Relaxed crystal structures

Zr(IO3)4 (P4/n), relaxed in r2SCAN+rVV10:
{"group": "P4/n", "origin": 2, "cell": {"a": 8.375, "c": 7.358}, "sites": [["Zr", "2c", 0.25, 0.25, 0.0581], ["I", "8g", 0.0015, 0.032, 0.7276], ["O", "8g", -0.0007, 0.6505, 0.4484], ["O", "8g", 0.0428, 0.1764, 0.2212], ["O", "8g", 0.0449, 0.34, 0.9035]]}

ZrO2 (Pnma), relaxed in r2SCAN+rVV10:
{"group": "Pnma", "cell": {"a": 5.57, "b": 3.335, "c": 6.481}, "sites": [["Zr", "4c", 0.247, 0.25, 0.11], ["O", "4c", 0.3601, 0.25, 0.4251], ["O", "4c", 0.0244, 0.75, 0.3389]]}

ZrO2 (P4/n), relaxed in r2SCAN+rVV10:
{"group": "P4/n", "origin": 2, "cell": {"a": 8.059, "c": 5.015}, "sites": [["Zr", "8g", 0.1171, 0.5759, 0.2463], ["Zr", "2c", 0.25, 0.25, 0.8211], ["O", "8g", 0.1416, 0.4549, 0.6131], ["O", "8g", 0.3392, 0.4569, 0.0774], ["O", "2a", 0.25, 0.75, 0], ["O", "2b", 0.25, 0.75, 0.5]]}
